Relaxed structures: I-4 Cu2ZnSnS4(001) on Cmcm La3TaO7(100)

2 cells of Cu2ZnSnS4(001) on 1 of La3TaO7(100), with [110] along [010]; the film is strained by +1.6% and −1.3% in the plane and −0.1% along its normal. The learned potential PET-MAD placed the film on the substrate, for up to three pairs of terminations. DFT then relaxed up to 6 Å on each side of the interface, with the rest of the substrate held and the rest of the film rigid, and the same atoms of each slab alone.

The strained slab of I-4 Cu2ZnSnS4(001) alone (20 Cu, 40 S, 10 Sn and 10 Zn atoms), relaxed in r2SCAN+rVV10:
80
Lattice="7.5291 0 0 0 7.7489 0 0 0 40.32" pbc="T T F"
Sn 2.366 6.623 6.822
Cu 6.123 7.703 7.9
S 4.052 0.215 8.156
S 1.124 3.994 8.214
S 3.28 4.067 8.207
S 0.657 0.102 8.259
Cu 3.985 5.962 9.36
Cu 0.433 2.186 9.459
Zn 3.951 2.171 9.475
Zn 0.443 5.857 9.542
S 6.008 2.205 10.658
S 5.931 5.797 10.699
S 2.181 1.955 10.933
S 2.279 6.076 10.943
Sn 5.993 0.134 12.086
Cu 5.996 3.989 12.117
Sn 2.238 4.018 12.203
Cu 2.235 0.145 12.26
S 0.442 0.108 13.589
S 4.027 0.159 13.59
S 0.262 4.033 13.59
S 4.206 3.982 13.589
Zn 0.351 2.07 14.859
Cu 4.119 2.073 14.85
Cu 0.354 5.948 14.85
Zn 4.115 5.944 14.859
S 5.971 1.984 16.186
S 2.26 2.155 16.183
S 2.207 5.859 16.186
S 6.025 6.029 16.183
Cu 6 0.132 17.543
Cu 2.235 4.006 17.543
Sn 2.235 0.133 17.55
Sn 5.999 4.007 17.55
S 4.206 0.108 18.967
S 0.262 0.159 18.968
S 0.442 3.982 18.967
S 4.027 4.033 18.968
Cu 0.354 2.073 20.229
Zn 4.115 2.07 20.237
Zn 0.351 5.944 20.237
Cu 4.119 5.948 20.229
S 2.207 1.984 21.564
S 6.025 2.155 21.561
S 5.971 5.859 21.564
S 2.26 6.029 21.561
Cu 2.235 0.132 22.921
Sn 5.999 0.133 22.928
Sn 2.235 4.007 22.928
Cu 6 4.006 22.921
S 0.442 0.108 24.345
S 4.027 0.159 24.346
S 0.262 4.033 24.346
S 4.206 3.982 24.345
Zn 0.351 2.07 25.615
Cu 4.119 2.073 25.607
Cu 0.354 5.948 25.607
Zn 4.115 5.944 25.615
S 5.971 1.984 26.943
S 2.26 2.155 26.94
S 2.207 5.859 26.943
S 6.025 6.029 26.94
Sn 2.24 0.135 28.339
Cu 6.007 0.132 28.295
Cu 2.286 4.004 28.31
Sn 5.983 4.006 28.362
S 0.26 0.082 29.69
S 4.227 0.163 29.705
S 0.474 3.917 29.687
S 4.024 4.075 29.771
Cu 0.376 2.013 31.017
Zn 0.395 5.802 31.109
Cu 4.08 6.054 31.083
Zn 4.081 2.076 31.178
S 6.056 2.219 32.297
S 5.976 5.974 32.289
S 2.174 2.244 32.39
S 2.28 5.775 32.391
Cu 2.076 0.13 32.559
Sn 6.887 0.21 33.487

The interface (20 Cu, 24 La, 56 O, 40 S, 10 Sn, 8 Ta and 10 Zn atoms), relaxed in r2SCAN+rVV10:
168
Lattice="7.5291 0 0 0 7.7489 0 0 0 64" pbc="T T F"
La 1.255 5.812 7.749
La 6.269 1.939 7.753
O 4.249 1.937 8.35
O 3.27 5.81 8.353
O 1.351 0.164 8.648
O 1.344 3.712 8.644
O 6.177 4.042 8.648
O 6.182 7.585 8.641
La 3.759 3.874 9.73
La 3.766 7.748 9.727
Ta 0.001 0.001 10.103
O 7.055 1.938 10.087
Ta 7.528 3.874 10.103
O 0.473 5.813 10.081
O 3.924 1.936 11.291
O 3.607 5.812 11.292
O 1.399 0.277 11.429
O 1.405 3.6 11.424
O 6.13 4.15 11.429
O 6.126 7.472 11.423
La 5.926 1.936 12.511
La 1.604 5.811 12.513
La 2.258 1.937 13
La 5.271 5.812 13
O 5.162 0.267 14.142
O 0.193 1.937 14.083
O 5.162 3.608 14.142
O 2.367 4.141 14.142
O 7.337 5.812 14.083
O 2.367 7.482 14.142
La 0 0 15.534
Ta 3.765 0 15.534
O 3.276 1.937 15.534
La 0 3.875 15.534
Ta 3.765 3.875 15.534
O 4.253 5.812 15.534
O 5.162 0.267 16.925
O 5.162 3.608 16.925
O 2.367 4.141 16.925
O 2.367 7.482 16.925
O 0.193 1.937 16.984
O 7.337 5.812 16.984
La 2.258 1.937 18.067
La 5.271 5.812 18.067
La 6.022 1.937 18.585
La 1.507 5.812 18.585
O 1.397 0.267 19.727
O 3.957 1.937 19.669
O 1.397 3.608 19.727
O 6.132 4.141 19.727
O 3.572 5.812 19.669
O 6.132 7.482 19.727
Ta 0 0 21.119
La 3.765 0 21.119
O 7.041 1.937 21.119
Ta 0 3.875 21.119
La 3.765 3.875 21.119
O 0.488 5.812 21.119
O 1.397 0.267 22.51
O 1.397 3.608 22.51
O 6.132 4.141 22.51
O 6.132 7.482 22.51
O 3.957 1.937 22.569
O 3.572 5.812 22.569
La 6.022 1.937 23.652
La 1.507 5.812 23.652
La 2.177 1.9 24.133
La 5.361 5.778 24.135
O 4.842 0.309 24.89
O 2.624 4.163 24.932
O 5.291 3.583 25.393
O 2.218 7.462 25.41
O 0.153 1.849 25.456
O 7.366 5.737 25.47
Ta 3.843 0.103 26.497
Ta 3.678 3.978 26.514
O 4.209 5.863 26.515
O 3.308 1.989 26.555
La 7.234 3.689 26.965
La 0.31 7.586 27.005
O 5.415 0.156 27.652
O 2.148 4.099 27.713
O 4.812 3.798 28.169
O 2.76 7.628 28.187
O 0.502 1.897 28.505
O 7.093 5.722 28.576
La 2.73 2.148 28.99
La 4.761 6.046 28.97
Cu 7.403 1.187 30.172
Zn 0.201 5.035 30.175
S 5.496 0.751 31.123
S 2.145 4.611 31.214
S 1.805 0.658 31.39
S 5.797 4.581 31.43
Cu 5.682 2.542 32.563
Cu 1.949 6.465 32.609
Sn 1.887 2.638 32.734
Sn 5.713 6.651 32.717
S 3.914 2.658 34.066
S 7.418 2.731 34.089
S 0.177 6.551 34.095
S 3.711 6.584 34.091
Cu 3.808 0.759 35.342
Cu 0.045 4.644 35.347
Zn 3.818 4.618 35.349
Zn 0.052 0.765 35.361
S 5.666 0.67 36.684
S 1.955 0.841 36.681
S 1.901 4.544 36.684
S 5.72 4.715 36.681
Cu 1.93 2.692 38.041
Sn 5.694 2.693 38.048
Sn 1.929 6.568 38.048
Cu 5.694 6.567 38.041
S 0.137 2.668 39.465
S 3.722 2.719 39.466
S 3.901 6.543 39.465
S 7.486 6.593 39.466
Cu 0.049 0.759 40.727
Zn 3.81 0.755 40.735
Zn 0.046 4.63 40.735
Cu 3.814 4.633 40.727
S 1.901 0.67 42.063
S 5.72 0.841 42.059
S 5.666 4.544 42.063
S 1.955 4.715 42.059
Sn 1.929 2.693 43.426
Cu 5.694 2.692 43.419
Cu 1.93 6.567 43.419
Sn 5.694 6.568 43.426
S 3.901 2.668 44.843
S 7.486 2.719 44.844
S 0.137 6.543 44.843
S 3.722 6.593 44.844
Zn 0.046 0.755 46.113
Cu 3.814 0.759 46.105
Cu 0.049 4.633 46.105
Zn 3.81 4.63 46.113
S 5.666 0.67 47.441
S 1.955 0.841 47.438
S 1.901 4.544 47.441
S 5.72 4.715 47.438
Cu 1.93 2.692 48.798
Sn 5.694 2.693 48.805
Sn 1.929 6.568 48.805
Cu 5.694 6.567 48.798
S 0.137 2.668 50.222
S 3.722 2.719 50.222
S 3.901 6.543 50.222
S 7.486 6.593 50.222
Cu 0.05 0.758 51.454
Zn 3.812 0.756 51.511
Zn 0.046 4.631 51.48
Cu 3.812 4.631 51.493
S 1.884 0.653 52.814
S 5.741 0.87 52.812
S 5.673 4.587 52.82
S 1.949 4.685 52.817
Sn 1.609 2.665 54.182
Cu 5.961 2.734 54.169
Cu 1.665 6.537 54.168
Sn 6.022 6.609 54.183
S 3.912 2.647 55.397
S 3.718 6.634 55.398
S 7.492 2.665 55.795
S 0.136 6.581 55.799
Zn 3.811 4.64 56.139
Cu 3.779 0.768 56.302

The strained slab of I-4 Cu2ZnSnS4(001) alone (20 Cu, 40 S, 10 Sn and 10 Zn atoms), relaxed in r2SCAN+rVV10:
80
Lattice="7.5291 0 0 0 7.7489 0 0 0 38.4" pbc="T T F"
Cu 0.039 0.754 6.618
S 2.143 0.607 6.682
S 5.464 0.887 6.681
Zn 0.039 4.608 6.757
S 2.172 4.584 6.769
S 5.436 4.658 6.768
Sn 2.124 2.525 8.149
Cu 5.823 2.711 8.074
Cu 1.799 6.528 8.074
Sn 5.497 6.717 8.148
S 0.081 2.721 9.525
S 0.01 6.523 9.524
S 4.045 2.655 9.609
S 3.576 6.587 9.608
Zn 0.046 0.747 10.816
Cu 3.812 0.746 10.843
Cu 0.048 4.623 10.817
Zn 3.811 4.621 10.841
S 5.667 0.661 12.165
S 1.956 0.832 12.161
S 1.903 4.536 12.165
S 5.721 4.707 12.161
Cu 1.931 2.683 13.521
Sn 5.695 2.685 13.528
Sn 1.931 6.559 13.528
Cu 5.696 6.558 13.521
S 0.138 2.659 14.945
S 3.723 2.71 14.946
S 3.902 6.534 14.945
S 7.487 6.585 14.946
Zn 3.811 0.747 16.215
Cu 0.051 0.75 16.207
Zn 0.047 4.621 16.215
Cu 3.815 4.625 16.207
S 1.903 0.661 17.543
S 5.721 0.832 17.54
S 5.667 4.536 17.543
S 1.956 4.706 17.54
Sn 1.931 2.685 18.907
Cu 5.696 2.683 18.899
Cu 1.931 6.558 18.899
Sn 5.695 6.559 18.907
S 3.902 2.659 20.324
S 7.487 2.71 20.324
S 0.138 6.534 20.324
S 3.723 6.585 20.324
Zn 0.047 0.747 21.594
Cu 3.815 0.75 21.585
Cu 0.051 4.625 21.585
Zn 3.811 4.621 21.594
S 5.667 0.661 22.921
S 1.956 0.832 22.918
S 1.903 4.536 22.921
S 5.721 4.706 22.918
Cu 1.931 2.683 24.278
Sn 5.695 2.685 24.285
Sn 1.931 6.559 24.285
Cu 5.696 6.558 24.278
S 0.138 2.659 25.702
S 3.723 2.71 25.703
S 3.902 6.534 25.702
S 7.487 6.585 25.703
Cu 0.051 0.749 26.934
Zn 3.814 0.747 26.991
Zn 0.047 4.622 26.96
Cu 3.814 4.623 26.973
S 1.886 0.644 28.294
S 5.742 0.861 28.292
S 5.674 4.578 28.3
S 1.95 4.676 28.297
Cu 5.963 2.725 29.649
Cu 1.666 6.529 29.648
Sn 1.61 2.656 29.662
Sn 6.023 6.601 29.663
S 3.913 2.638 30.877
S 3.719 6.625 30.878
S 7.493 2.656 31.276
S 0.137 6.572 31.279
Zn 3.812 4.631 31.619
Cu 3.78 0.759 31.782
